Relaxed structures from a DFT study of the aqueous cleavage of the Si-O bond of Si(NH2)2(OH)-OSiH3 (a cluster model of silicon oxynitride) by HF2⁻; 3 further explicit waters

They can include metastable forms and fragments. Learned potentials proposed many of the starting structures.

The reactants' complex (2 F, 15 H, 2 N, 5 O and 2 Si atoms, charge -1, singlet), relaxed in B3LYP-D4 in a continuum of water:
26
pbc="F F F"
N 0.666 0.698 -0.642
Si -0.992 0.508 0.066
N -1.472 2.019 0.681
O -0.899 -0.555 1.263
O -1.866 0.026 -1.213
Si -2.454 -1.144 -2.215
F 0.568 -2.517 1.048
F 2.456 1.235 1.176
O 1.344 -1.982 -1.374
O 2.689 -1.228 2.122
O 0.927 3.237 1.954
H 0.709 1.413 -1.378
H 0.969 -0.205 -1.075
H -1.834 2.717 0.03
H -2.046 2.011 1.525
H -0.311 -1.402 1.19
H -3.753 -0.681 -2.751
H -2.635 -2.406 -1.458
H -1.499 -1.361 -3.327
H 1.409 0.947 0.092
H 0.793 -2.455 -2.014
H 1.047 -2.3 -0.477
H 1.925 -1.715 1.736
H 2.601 -0.303 1.778
H 1.567 2.516 1.718
H 0.091 2.928 1.544

The products' complex (2 F, 15 H, 2 N, 5 O and 2 Si atoms, charge -1, singlet), relaxed in B3LYP-D4 in a continuum of water:
26
pbc="F F F"
N 0.208 -0.998 -0.321
Si -1.546 -0.723 0.483
N -3.315 -0.638 1.296
O -2.138 0.095 -0.809
O 1.429 0.902 1.327
Si 2.811 0.677 2.118
F -0.389 0.749 -2.529
F -1.728 -2.36 0.506
O 1.052 -0.667 -4.169
O 1.106 2.344 -0.948
O -0.926 0.005 1.813
H 0.225 -0.749 -1.318
H 0.541 -1.96 -0.228
H -4.036 -1.073 0.712
H -3.348 -1.105 2.208
H -1.494 0.366 -1.532
H 3.92 1.538 1.597
H 2.708 0.978 3.582
H 3.312 -0.733 2.029
H -3.608 0.332 1.452
H 0.511 -0.11 -3.545
H 1.972 -0.445 -3.964
H 0.567 1.758 -1.53
H 1.245 1.826 -0.111
H 0.897 -0.376 0.154
H 0.024 0.367 1.727

An intermediate (2 F, 15 H, 2 N, 5 O and 2 Si atoms, charge -1, singlet), relaxed in B3LYP-D4 in a continuum of water:
26
pbc="F F F"
N -0.776 0.503 0.286
Si 0.1 -0.504 -1.141
N 0.131 -1.902 -0.122
O 1.296 0.679 -1.09
O -1.211 -0.163 -2.117
Si -1.615 -0.522 -3.67
F 0.931 -1.346 -2.393
F 0.72 0.809 2.676
O 2.02 2.407 1.018
O 2.092 -1.345 1.965
O -1.496 0.965 4.019
H -1.688 0.106 0.53
H -0.959 1.465 -0.015
H 0.337 -2.799 -0.557
H -0.568 -2.022 0.608
H 2.022 0.522 -1.71
H -2.954 0.067 -3.921
H -1.69 -1.988 -3.888
H -0.649 0.062 -4.633
H -0.225 0.569 1.165
H 1.829 1.884 0.211
H 1.567 1.878 1.721
H 1.621 -0.541 2.299
H 1.533 -1.617 1.202
H -0.638 0.929 3.514
H -1.731 1.904 4.043

An intermediate (2 F, 15 H, 2 N, 5 O and 2 Si atoms, charge -1, singlet), relaxed in B3LYP-D4 in a continuum of water:
26
pbc="F F F"
N 1.34 -0.352 0.586
Si -0.527 -0.825 0.206
N -0.542 0.188 -1.46
O -2.162 -1.284 -0.162
O -0.941 0.711 0.992
Si -1.667 1.007 2.421
F 2.039 1.203 -1.618
F -0.54 -1.648 1.715
O 0.703 2.891 0.024
O 2.244 -1.376 -2.465
O 0.203 -2.179 -0.661
H 1.915 -1.194 0.667
H 1.414 0.153 1.471
H 0.367 0.64 -1.679
H -1.249 0.926 -1.424
H -2.563 -1.807 0.544
H -2.898 0.197 2.619
H -0.767 0.76 3.581
H -2.052 2.444 2.452
H -0.775 -0.417 -2.25
H 1.261 2.377 -0.608
H 0.098 2.218 0.398
H 1.539 -1.739 -1.882
H 2.262 -0.416 -2.238
H 1.772 0.244 -0.146
H -0.475 -2.722 -1.085

An intermediate (2 F, 15 H, 2 N, 5 O and 2 Si atoms, charge -1, singlet), relaxed in B3LYP-D4 in a continuum of water:
26
pbc="F F F"
N 1.269 -0.647 -1.245
Si -0.425 -0.191 -1.387
N -1.594 -0.679 -0.148
O -0.976 0.647 -2.751
O -0.122 1.336 -0.54
Si -0.503 2.88 -0.903
F -0.33 -0.279 3.574
F -0.723 -1.724 -2.198
O -0.519 -1.941 1.926
O 1.238 1.215 1.885
O 1.911 -2.26 0.891
H 1.922 0.13 -1.148
H 1.607 -1.282 -1.965
H -0.433 -1.114 2.778
H -2.299 -1.342 -0.469
H -1.261 0.06 -3.465
H -1.962 3.074 -1.124
H 0.217 3.386 -2.102
H -0.105 3.73 0.25
H -2.062 0.097 0.32
H 0.417 -2.139 1.627
H -0.94 -1.46 1.104
H 0.671 0.716 2.511
H 0.743 1.211 1.035
H 1.692 -1.641 0.123
H 2.568 -1.782 1.42

An intermediate (2 F, 15 H, 2 N, 5 O and 2 Si atoms, charge -1, singlet), relaxed in B3LYP-D4 in a continuum of water:
26
pbc="F F F"
N 1.082 -0.966 -0.706
Si -0.535 -0.578 -1.243
N -1.908 -1.503 -0.705
O -0.744 0.849 -2.105
O -0.721 0.514 0.299
Si -1.219 2.107 0.354
F 0.142 -0.411 2.279
F -0.353 -1.517 -2.668
O -0.942 -2.891 1.628
O 2.617 1.349 -0.701
O 2.249 1.384 2.107
H 1.513 -1.764 -1.171
H 1.231 -1.051 0.298
H -0.329 0.062 1.284
H -2.347 -2.116 -1.39
H -0.776 0.734 -3.065
H -2.545 2.263 -0.284
H -0.235 3.024 -0.259
H -1.337 2.428 1.798
H -2.621 -1.024 -0.159
H -0.507 -2.109 2.023
H -1.294 -2.53 0.777
H 3.529 1.127 -0.939
H 2.103 0.497 -0.814
H 2.406 1.402 1.136
H 1.541 0.718 2.227

An intermediate (2 F, 15 H, 2 N, 5 O and 2 Si atoms, charge -1, singlet), relaxed in B3LYP-D4 in a continuum of water:
26
pbc="F F F"
N -0.057 1.875 -0.821
Si 1.182 0.477 -0.153
N 2.13 -0.813 0.715
O 2.427 1.12 -1.178
O 0.577 -0.608 -1.371
Si -0.611 -1.717 -1.434
F -1.975 1.825 1.304
F 1.557 1.614 1.068
O 0.716 -1.663 2.786
O -3.747 1.164 -0.5
O -0.394 -0.015 0.933
H -0.827 2.101 -0.173
H 0.468 2.737 -0.982
H 2.996 -0.433 1.099
H -0.18 -0.563 1.727
H 2.516 0.6 -1.988
H -0.478 -2.45 -2.722
H -1.97 -1.109 -1.415
H -0.539 -2.719 -0.337
H 2.408 -1.564 0.082
H 0.413 -2.57 2.628
H 1.355 -1.445 2.001
H -3.341 0.403 -0.942
H -3.087 1.419 0.201
H -0.475 1.611 -1.716
H -1.065 0.724 1.187
